Relaxed structures from a DFT study of these cases:
- Al on Ga's site with added F near the interface of amorphous Al2O3 on amorphous InGaZnO4
- Al on Ga's site near the interface of amorphous Al2O3 on amorphous InGaZnO4

They can include metastable forms and reference structures, such as a clean host or a free molecule. Learned potentials proposed many of the starting structures, and made any amorphous part.

A periodic cell (Al53FGa19In20O158Zn20, charge +3, net moment 2 μB), relaxed in HSE06:
271
Lattice="11 0 0 0 11 0 0 0 25.6374" pbc="T T T"
Ga 8.261 3.689 0.082
O 7.585 9.41 0.205
O 0.261 9.867 0.225
In 2.628 3.948 0.475
O 5.726 7.177 0.626
Zn 6.784 0.063 0.696
Zn 3.493 0.53 0.662
Ga 5.713 5.299 1.042
In 3.621 7.518 1.033
In 9.416 9.04 1.025
O 5.82 3.183 1.147
O 1.436 7.69 1.103
O 9.036 5.15 1.153
In 0.041 6.109 1.171
O 3.868 5.383 1.296
O 3.006 2.188 1.642
Zn 0.093 2.861 1.571
O 9.126 2.996 1.612
O 3.346 9.812 1.604
O 0.262 0.942 1.68
Zn 1.473 9.613 1.792
O 0.963 4.444 2.193
O 5.784 0.25 2.367
Ga 5.845 2.079 2.544
O 9.681 7.461 2.486
O 8.796 10.517 2.474
O 6.427 5.537 2.826
Zn 8.474 5.785 3.019
O 4.343 7.687 3.036
Ga 10.361 0.232 3.094
Ga 2.863 2.001 3.446
O 0.427 9.694 3.459
In 4.269 9.865 3.485
Zn 8.902 2.835 3.571
O 7.233 2.004 3.744
O 1.094 6.679 3.657
O 4.636 2.646 3.865
Zn 5.022 4.653 3.9
Ga 10.781 7.939 3.905
Ga 1.387 4.851 3.966
In 7.384 10.864 4.11
O 2.92 0.353 4.201
Zn 2.917 7.085 4.173
In 6.07 7.311 4.222
O 9.428 4.511 4.279
O 1.689 3.007 4.398
O 6.033 9.351 4.427
O 10.153 1.436 4.472
O 3.27 5.167 4.573
O 7.952 6.838 4.95
Zn 1.595 10.136 5.03
O 2.96 8.789 5.057
Ga 5.709 2.387 5.467
O 6.271 4.156 5.454
O 8.775 10.083 5.486
Zn 0.152 2.98 5.658
O 10.674 8.129 5.692
O 6.521 0.844 5.874
O 0.914 4.948 5.894
In 8.414 4.975 5.986
O 5.118 6.824 6.068
In 2.803 4.086 6.387
In 9.797 0.55 6.485
In 8.703 8.218 6.495
O 4.17 2.44 6.62
Zn 0.364 6.6 6.704
O 0.854 10.742 6.739
In 3.89 8.286 6.834
Zn 2.714 0.947 7.037
O 9.719 2.66 6.992
Zn 5.743 5.27 7.04
O 1.523 2.586 7.183
O 4.119 10.387 7.205
O 9.479 6.314 7.309
O 1.785 7.721 7.605
In 6.412 10.809 7.614
O 7.063 8.782 7.672
O 7.447 4.549 7.812
O 4.15 4.648 8.049
Ga 0.858 9.323 7.96
O 8.458 0.438 8.113
Ga 4.457 2.617 8.54
In 8.117 2.592 8.499
O 6.139 1.874 8.611
O 10.21 9.035 8.716
In 0.271 3.007 8.806
O 4.248 8.235 8.917
O 3.3 1.171 9.035
Zn 8.748 5.584 8.999
Ga 3.866 10.215 9.076
O 2.05 9.742 9.397
O 10.981 1.083 9.489
In 6.323 8.156 9.487
O 9.493 3.824 9.616
Zn 2.351 7.571 9.578
O 5.602 10.398 9.665
Ga 4.551 5.236 9.829
O 6.147 6.123 9.923
O 1.693 3.909 10.018
In 9.392 10.86 9.967
Zn 1.658 0.504 10.127
O 4.53 3.42 10.291
O 8.659 7.009 10.293
Ga 10.219 7.977 10.346
O 0.693 6.903 10.444
Zn 6.211 1.155 10.522
O 8.143 1.551 10.534
O 7.697 9.456 10.67
O 3.412 6.348 10.76
Ga 2.926 3.016 11.147
O 10.317 9.54 11.357
In 1.127 5.234 11.628
Zn 7.412 6.229 11.637
O 2.244 1.41 11.691
In 9.091 2.948 11.689
O 7.294 10.023 11.764
O 3.662 9.252 11.94
Ga 4.195 7.398 12.053
O 5.309 1.202 12.21
O 10.899 3.538 12.325
O 8.035 4.614 12.388
O 5.984 7.485 12.39
O 2.83 4.228 12.494
Zn 5.16 10.328 12.5
O 10.262 0.841 12.883
Ga 1.029 1.391 13.042
Ga 10.629 9.896 13.155
Ga 2.458 9.044 13.385
O 0.717 8.336 13.457
O 0.527 5.6 13.606
O 3.277 7.248 13.586
F 8.174 7.749 13.607
Ga 5.975 2.043 13.659
O 7.83 2.229 13.702
O 5.805 3.843 13.926
Al 6.572 8.199 13.937
O 1.468 10.698 13.853
Zn 3.937 4.383 13.963
Al 0.025 4.002 14.124
Al 7.712 4.121 14.053
O 6.167 9.911 14.147
O 1.058 2.578 14.353
Al 0.639 6.991 14.605
O 9.525 9.982 14.614
In 9.245 1.081 14.855
O 9.399 3.843 14.864
O 7.408 5.559 15.095
O 3.153 9.224 15.134
O 5.314 1.401 15.314
Al 3.621 7.459 15.421
O 5.703 7.534 15.365
O 4.084 5.662 15.49
O 10.19 7.189 15.563
Al 1.939 10.38 15.706
Al 6.128 10.84 15.662
O 3.11 3.408 15.772
O 1.929 6.748 15.751
Al 5.795 5.685 15.934
Al 9.815 8.911 15.975
Al 1.366 2.494 16.112
O 0.663 4.253 16.09
Al 8.65 6.452 16.051
O 7.745 0.313 16.205
Al 2.381 5.05 16.179
O 2.225 0.978 16.279
O 10.513 1.882 16.424
Al 4.609 2.693 16.427
O 8.185 8.201 16.389
O 0.456 9.592 16.374
Al 9.783 3.561 16.7
O 5.752 4.036 16.777
O 5.522 9.709 16.857
Al 6.524 8.181 17.012
O 8.917 5.125 17.221
O 8.071 2.779 17.256
O 3.905 7.636 17.342
O 6.628 6.337 17.455
Al 7.277 4.299 17.652
O 2.694 10.127 17.664
Al 7.862 1.12 17.784
O 4.266 1.866 17.915
O 2.492 5.176 17.92
Al 4.16 9.281 17.88
O 1.527 2.552 18.049
Al 2.602 1 18.15
Al 0.94 9.53 18.104
Al 2.714 6.841 18.408
O 10.312 3.477 18.513
O 1.361 7.91 18.605
O 10.187 9.053 18.611
O 6.465 0.508 18.679
O 9.312 0.77 18.729
Al 10.869 1.759 18.677
Al 1.133 4.264 18.703
O 0.863 0.182 18.823
O 6.751 8.463 18.772
O 0.107 5.703 18.95
Al 7.212 6.748 19.2
Al 9.446 5.008 19.267
Al 10.681 7.401 19.318
O 7.465 4.692 19.367
O 8.94 6.787 19.387
Al 5.078 1.456 19.476
O 4.546 9.319 19.651
Al 9.461 10.27 19.659
Al 6.372 9.943 19.825
O 3.347 0.81 19.883
O 3.483 6.696 19.987
O 5.929 2.789 20.427
O 1.901 4.197 20.369
O 5.963 6.362 20.401
O 0.455 1.888 20.451
O 7.984 10.164 20.529
Al 0.951 0.166 20.726
Al 6.143 4.598 20.795
Al 4.857 7.735 20.76
O 2.023 9.72 20.845
O 5.587 0.332 20.933
O 9.77 4.628 20.979
O 0.103 7.434 21.032
Al 3.714 10.384 20.974
Al 2.962 5.433 21.096
O 10.418 10.357 21.087
Al 1.306 2.96 21.494
O 6.199 8.772 21.483
Al 6.568 1.684 21.739
O 4.387 4.533 21.68
Al 0.071 5.733 21.827
Al 1.648 8.129 21.772
O 3.617 8.283 21.987
Al 7.617 9.559 22.137
O 8.22 2.271 22.238
O 1.848 6.267 22.167
O 7.173 4.782 22.308
Al 8.852 4.102 22.402
O 0.976 0.429 22.541
O 2.693 2.391 22.499
O 0.497 3.971 22.643
O 3.847 10.893 22.767
Al 4.142 3.29 22.906
Al 10.605 10.18 22.858
O 9.073 9.018 22.98
O 7.107 0.075 23.094
O 5.582 2.262 23.127
O 9.834 5.926 23.092
Al 2.444 0.804 23.31
O 0.761 8.812 23.279
O 5.063 6.498 23.583
Al 4.162 7.954 23.609
Al 6.583 5.749 23.671
Al 5.36 10.857 23.693
Al 8.452 1.334 23.753
Al 9.32 7.421 23.754
O 9.926 0.416 24.154
O 9.301 3.618 24.155
O 7.617 7.118 24.177
O 5.397 9.149 24.219
Al 0.078 3.91 24.31
O 4.076 3.427 24.669
O 2.858 8.067 24.755
O 2.1 0.501 24.967
Al 5.684 2.57 25.031
Al 1.061 8.366 25
O 6.686 4.621 25.089
Al 6.567 8.178 25.134
O 5.186 0.759 25.239
O 7.502 1.927 25.167
O 1.02 5.067 25.241
O 0.497 2.512 25.287
O 10.279 7.596 25.254
Al 0.367 0.699 25.444

A periodic cell (Al52Ga20In20O158Zn20), relaxed in r2SCAN:
270
Lattice="11 0 0 0 11 0 0 0 25.6374" pbc="T T T"
O 7.592 9.475 0.248
Ga 8.281 3.742 0.288
O 0.281 9.906 0.255
In 2.578 3.936 0.494
Zn 6.886 0.236 0.603
O 5.714 7.173 0.65
Zn 3.605 0.511 0.676
O 8.983 5.324 1.031
Ga 5.699 5.286 1.075
In 3.585 7.502 1.086
O 1.398 7.702 1.137
In 9.425 9.079 1.104
O 5.897 3.225 1.174
In 10.968 6.123 1.155
O 3.846 5.375 1.332
O 3.383 9.748 1.542
O 3.107 2.195 1.601
O 9.05 2.639 1.565
Zn 10.957 2.861 1.635
O 0.428 0.953 1.732
Zn 1.515 9.643 1.823
O 5.667 0.312 2.151
O 0.917 4.427 2.185
O 9.728 7.5 2.544
Ga 5.827 2.075 2.554
O 8.868 10.479 2.638
O 6.418 5.555 2.858
Zn 8.471 5.798 2.876
Ga 10.448 0.276 3.118
O 4.37 7.71 3.097
Ga 2.907 1.989 3.391
In 4.438 9.897 3.385
Zn 8.84 2.815 3.472
O 0.504 9.706 3.506
O 1.154 6.66 3.73
O 7.15 1.963 3.852
O 4.639 2.67 3.876
Zn 5.013 4.692 3.977
Ga 1.33 4.793 3.972
Ga 10.862 7.946 3.955
O 3.022 0.308 4.057
O 9.325 4.531 4.144
In 6.143 7.371 4.231
Zn 2.969 7.09 4.32
O 10.055 1.497 4.392
O 1.694 2.91 4.366
O 6.218 9.453 4.365
In 7.68 10.94 4.452
O 3.217 5.134 4.585
O 8.021 6.944 4.967
Zn 1.75 10.19 4.987
O 3.084 8.812 5.173
Ga 5.78 2.349 5.471
O 6.21 4.176 5.505
Zn 0.113 2.61 5.641
O 0.781 4.714 5.846
O 10.829 8.088 5.767
In 8.325 5.006 5.853
O 8.973 10.145 5.881
O 5.16 6.77 6.03
O 6.686 0.905 6.122
In 2.757 3.899 6.29
O 4.172 2.271 6.55
Zn 0.361 6.385 6.634
In 8.772 8.2 6.631
O 1.051 10.632 6.755
In 4.077 8.271 6.922
Zn 2.731 0.795 7.221
O 9.807 2.317 7.161
O 1.529 2.391 7.154
Zn 5.748 5.305 7.222
O 9.477 6.254 7.248
In 9.974 0.183 7.386
O 4.188 10.371 7.422
O 1.913 7.387 7.521
Ga 0.986 8.978 7.601
O 7.549 4.404 7.701
O 6.972 8.72 7.707
In 6.369 10.793 7.856
O 3.998 4.465 7.992
O 10.28 8.897 8.335
Ga 4.412 2.576 8.444
In 8.112 2.531 8.452
O 8.289 0.295 8.648
O 6.095 1.883 8.675
In 0.314 2.873 8.795
Zn 8.627 5.602 8.888
O 4.19 8.152 9.023
O 3.324 1.209 9.213
O 5.982 5.94 9.181
O 1.983 9.569 9.258
Ga 3.817 10.135 9.318
O 10.73 0.934 9.434
O 9.618 3.98 9.472
Zn 2.337 7.451 9.531
In 6.339 8.008 9.56
Ga 4.444 5.154 9.754
O 1.761 3.79 9.946
O 5.597 10.246 9.873
Ga 10.231 7.991 10.017
O 8.557 7.158 10.085
O 4.564 3.366 10.308
O 0.635 6.828 10.34
Zn 1.072 10.865 10.316
O 7.965 2.105 10.646
In 9.027 0.221 10.701
Zn 6.024 1.911 10.672
O 3.381 6.229 10.834
Ga 2.896 2.639 10.969
O 10.497 9.55 11.036
O 1.911 1.162 11.48
In 9.106 3.57 11.462
In 1.333 5.162 11.558
O 6.103 7.632 11.638
O 3.724 9.356 11.804
O 7.572 10.326 11.841
Ga 4.311 7.516 11.928
Zn 5.535 10.372 11.933
Zn 7.886 6.779 11.996
O 5.15 1.288 12.231
O 10.911 3.577 12.281
O 2.791 3.822 12.444
O 8.017 4.941 12.474
O 10.229 0.514 12.74
Ga 10.38 9.439 12.938
Ga 0.98 1.195 13.023
O 8.882 8.118 12.977
O 0.83 8.393 13.412
Ga 2.626 9.18 13.352
O 0.661 5.593 13.546
O 3.428 7.353 13.484
Ga 7.757 9.476 13.471
Ga 5.961 1.978 13.697
O 7.815 2.263 13.738
Zn 3.948 4.319 13.804
O 5.817 3.823 13.867
O 1.728 10.768 13.916
Al 7.673 4.151 14.043
Al 0.034 4.011 14.076
O 6.258 10.194 14.141
O 0.792 2.402 14.334
Al 0.692 7.016 14.533
O 9.383 9.985 14.581
In 9.298 1.178 14.811
O 9.396 3.894 14.831
O 7.403 5.593 15.086
O 3.207 9.218 15.168
O 4.054 5.6 15.335
O 5.304 1.471 15.394
Al 3.733 7.478 15.354
O 10.211 7.23 15.479
O 5.589 7.517 15.504
O 3.045 3.384 15.726
O 1.974 6.79 15.676
Al 2.007 10.402 15.695
Al 6.139 10.929 15.73
Al 5.759 5.756 15.881
O 0.662 4.266 15.973
Al 8.657 6.484 16.007
Al 9.816 8.937 15.992
Al 1.341 2.504 16.073
Al 2.391 5.074 16.089
O 7.797 0.376 16.221
O 2.201 1.004 16.314
O 0.433 9.668 16.327
Al 4.57 2.765 16.433
O 8.194 8.219 16.354
O 10.479 1.919 16.486
Al 9.756 3.619 16.681
O 5.703 4.11 16.769
Al 6.489 8.199 16.915
O 5.502 9.77 16.866
O 8.045 2.882 17.232
O 8.96 5.199 17.206
O 3.858 7.633 17.375
O 6.682 6.316 17.467
Al 7.245 4.423 17.628
O 2.678 10.154 17.668
Al 7.867 1.218 17.777
O 4.236 1.954 17.938
O 2.451 5.202 17.852
Al 4.136 9.277 17.854
O 1.504 2.604 18.039
Al 2.585 1.056 18.15
Al 0.919 9.587 18.068
Al 2.656 6.862 18.388
O 10.305 3.541 18.503
O 6.459 0.58 18.636
O 1.312 7.96 18.573
O 10.154 9.117 18.582
Al 10.854 1.814 18.659
Al 1.124 4.305 18.702
O 6.735 8.505 18.705
O 0.838 0.223 18.814
O 9.289 0.857 18.764
O 0.109 5.76 18.955
Al 7.198 6.814 19.179
Al 9.434 5.059 19.255
Al 10.662 7.46 19.322
O 7.494 4.715 19.37
O 8.928 6.847 19.401
Al 5.083 1.525 19.472
O 4.521 9.34 19.634
Al 9.446 10.337 19.657
Al 6.351 9.976 19.767
O 3.293 0.881 19.884
O 3.412 6.731 19.981
O 5.926 6.383 20.35
O 0.441 1.932 20.443
O 5.962 2.805 20.447
O 1.884 4.228 20.369
O 7.958 10.192 20.498
Al 0.96 0.207 20.716
Al 4.82 7.758 20.745
Al 6.154 4.622 20.787
O 2.035 9.754 20.844
O 5.535 0.353 20.863
Al 3.728 10.462 20.94
O 9.78 4.696 20.972
O 0.093 7.489 21.044
Al 2.938 5.468 21.101
O 10.415 10.405 21.087
Al 1.299 2.985 21.503
O 6.185 8.771 21.451
O 4.374 4.575 21.645
Al 6.588 1.656 21.803
Al 0.05 5.782 21.843
Al 1.654 8.177 21.794
O 3.6 8.254 22.016
Al 7.58 9.604 22.121
O 8.259 2.331 22.234
O 1.814 6.281 22.188
O 7.186 4.859 22.299
Al 8.858 4.181 22.398
O 0.997 0.489 22.528
O 2.702 2.448 22.511
O 0.456 3.976 22.656
O 3.848 10.914 22.741
Al 4.146 3.373 22.92
Al 10.597 10.249 22.873
O 6.974 0.093 22.981
O 9.051 9.073 22.98
O 5.618 2.417 23.106
O 9.783 5.936 23.117
Al 2.469 0.846 23.316
O 0.764 8.879 23.288
O 5.021 6.439 23.591
Al 4.142 7.907 23.641
Al 6.576 5.766 23.703
Al 5.337 10.813 23.703
Al 9.278 7.467 23.775
Al 8.706 1.711 23.856
O 9.997 0.52 24.184
O 9.311 3.525 24.189
O 7.576 7.17 24.192
Al 0.095 3.926 24.341
O 5.365 9.121 24.256
O 4.072 3.493 24.685
O 2.823 8.03 24.765
O 2.159 0.517 24.975
Al 5.719 2.649 24.999
Al 1.044 8.394 25.022
O 7.492 1.937 25.147
O 6.69 4.603 25.077
O 5.178 0.826 25.15
O 1.008 5.134 25.218
O 10.267 7.67 25.239
Al 6.568 8.225 25.211
O 0.577 2.562 25.342
Al 0.456 0.732 25.508
